Relaxed structures from a DFT study of a vacancy of O in SnO (P4/nmm)

They can include metastable forms, forms that only their symmetry keeps from distorting, and reference structures, such as a clean host or a free molecule. Many lattices were held, and may come from another functional. Learned potentials proposed many of the starting structures, and made any amorphous part.

A supercell with the defect (59 O and 60 Sn atoms, charge +2), relaxed in r2SCAN:
119
Lattice="-3.8079 -7.6159 9.8774 7.6159 3.8079 9.8774 -7.6159 11.4238 0" pbc="T T T"
Sn -2.855 4.759 1.154
Sn -6.638 8.387 1.271
Sn -0.95 -0.965 3.821
Sn -4.73 2.852 3.785
Sn -0.957 2.852 3.819
Sn -4.751 6.681 3.817
Sn -0.965 6.688 3.786
Sn -4.779 10.477 3.824
O -4.75 4.761 4.937
O -0.959 4.782 4.923
O -2.868 -0.968 4.958
O 0.944 -0.962 4.997
O -0.957 0.945 4.957
O -4.761 0.963 4.959
O 2.843 0.969 4.981
O -2.838 2.856 4.97
O 0.927 2.864 4.973
O -6.652 6.657 4.952
O -2.864 6.687 4.96
O -8.568 8.543 4.979
O -4.764 8.571 4.972
O -0.952 8.581 4.96
O -2.86 10.487 4.956
Sn -2.879 -2.871 6.088
Sn -2.855 0.944 6.118
Sn 0.933 0.951 6.134
Sn -6.666 4.75 6.06
Sn -2.846 4.772 6.105
Sn 0.94 4.781 6.095
Sn -6.665 8.558 6.13
Sn -2.852 8.583 6.116
Sn -2.841 12.385 6.074
Sn -8.446 2.897 8.604
Sn -1.073 14.236 8.606
Sn -4.806 -0.877 8.71
Sn -0.959 -0.944 8.702
Sn 2.781 2.836 8.697
Sn -4.685 2.876 8.701
Sn -0.952 2.857 8.723
Sn 2.904 6.588 8.708
Sn -8.626 6.68 8.743
Sn -4.745 6.66 8.727
Sn -0.949 6.654 8.701
Sn -4.777 10.472 8.722
Sn -0.895 10.451 8.742
O 4.752 2.806 9.739
O -6.656 2.904 9.743
O -4.839 -2.779 9.825
O -2.89 -0.919 9.826
O 0.987 6.632 9.819
O 2.938 8.489 9.823
O -0.992 -2.847 9.887
O 0.942 -0.971 9.874
O -6.779 -0.83 9.914
O -0.952 0.936 9.864
O 2.832 0.946 9.89
O -4.777 0.996 9.909
O -8.775 1.189 9.864
O -2.83 2.857 9.897
O 0.928 2.855 9.898
O 6.868 4.52 9.87
O -8.784 4.627 9.877
O 2.875 4.714 9.906
O -4.738 4.763 9.901
O -0.951 4.775 9.867
O 4.876 6.54 9.921
O -6.741 6.599 9.86
O -2.847 6.677 9.879
O -4.76 8.566 9.876
O -0.915 8.556 9.889
O -2.782 10.533 9.858
O -0.742 12.5 9.879
O -2.934 -4.696 9.997
O 1.03 10.403 9.993
Sn 0.93 -2.855 11.027
Sn -2.897 -2.744 11.046
Sn 0.927 0.933 11.044
Sn -6.693 1.035 11.024
Sn -2.847 0.961 11.035
Sn 4.744 0.961 11.011
Sn -6.65 4.748 11.016
Sn 4.788 4.672 11.026
Sn -2.828 4.774 11.047
Sn 0.948 4.75 11.034
Sn 0.994 8.451 11.042
Sn -2.836 8.565 11.027
Sn -2.882 -6.488 11.151
Sn 2.837 -0.948 13.635
Sn -0.932 2.853 13.631
Sn -4.753 6.649 13.618
Sn -0.956 6.676 13.615
Sn -0.982 -4.769 13.69
Sn -0.939 -0.963 13.656
Sn -4.759 2.85 13.66
Sn 2.851 2.864 13.677
Sn -0.946 10.486 13.671
O -0.947 -2.876 14.83
O 0.958 -0.977 14.832
O -2.851 -0.94 14.787
O 4.745 -0.939 14.769
O -0.922 0.943 14.791
O 2.829 0.949 14.803
O -2.836 2.841 14.78
O 0.952 2.876 14.835
O -4.751 4.755 14.793
O -0.942 4.776 14.758
O -6.664 6.646 14.771
O -2.855 6.668 14.775
O 0.957 6.681 14.765
O -4.767 8.555 14.754
O -0.951 8.585 14.788
Sn 0.972 -2.882 15.937
Sn -2.833 0.955 15.946
Sn -2.836 4.76 15.928
Sn 0.936 4.787 15.938
Sn -2.87 8.568 15.925
Sn 0.95 0.949 15.964
Sn 2.865 -0.927 18.605
Sn -0.961 2.828 18.599
